Relaxed surfaces of SeTe2 (C2)

Miller indices refer to the conventional cell with roughly a = 7.7 Å, b = 4.5 Å, c = 5.6 Å, beta = 90.5°. A slab's termination, or an adsorbate's site, needn't be the most stable one. Unless it was free, the lattice is the bulk crystal's, which may come from another functional.

A (110) slab (4 Se and 8 Te atoms), relaxed in r2SCAN with the first 6 atoms held:
12
Lattice="4.496 0 0 -0.1131 5.5985 0 0 0 28.0739" pbc="T T F"
Se 2.554 5.562 11.102
Te 0.907 3.721 11.977
Te 2.645 1.77 12.999
Se 0.163 5.513 15.075
Te 3.013 3.672 15.949
Te 0.255 1.722 16.972
Se 0.303 0.018 7.109
Te 3.108 3.755 7.999
Te 0.361 1.802 8.97
Se 2.442 5.446 19.041
Te 0.806 3.611 19.985
Te 2.508 1.635 20.91

A (310) slab (7 Se and 14 Te atoms), relaxed in r2SCAN with the first 9 atoms held:
21
Lattice="5.5997 0 0 0.0908 7.9499 0 0 0 29.4708" pbc="T T F"
Te 3.792 4.998 11.622
Se 5.6 3.103 11.706
Te 1.807 4.038 13.356
Te 3.702 1.105 13.868
Se 5.6 7.16 13.952
Te 1.717 0.144 15.603
Te 3.702 5.161 16.114
Se 5.509 3.266 16.198
Te 1.717 4.201 17.849
Te 3.895 4.665 7.145
Se 0.125 2.904 7.188
Te 1.925 3.797 8.876
Te 3.792 0.823 9.3
Se 0.107 6.911 9.369
Te 1.894 7.857 11.01
Te 3.606 1.348 18.377
Se 5.519 7.379 18.489
Te 1.638 0.335 20.065
Te 3.613 5.309 20.647
Se 5.407 3.396 20.756
Te 1.625 4.344 22.29

A (010) slab (7 Se and 14 Te atoms), relaxed in r2SCAN with the first 9 atoms held:
21
Lattice="5.5997 0 0 0.1816 7.7024 0 0 0 29.7869" pbc="T T F"
Se 0 0 11.767
Te 3.792 0.991 13.384
Te 1.989 6.711 13.384
Se 0.091 3.851 14.085
Te 1.898 2.86 15.702
Te 3.883 4.842 15.702
Se 0 0 16.403
Te 3.792 0.991 18.02
Te 1.989 6.711 18.02
Se 0 0 7.353
Te 3.79 0.976 8.896
Te 1.991 6.727 8.896
Se 0.091 3.851 9.608
Te 1.881 2.873 11.205
Te 3.9 4.83 11.205
Se 0.091 3.851 18.553
Te 1.868 2.908 20.228
Te 3.913 4.795 20.228
Se 0 0 20.748
Te 3.806 0.916 22.419
Te 1.975 6.787 22.419
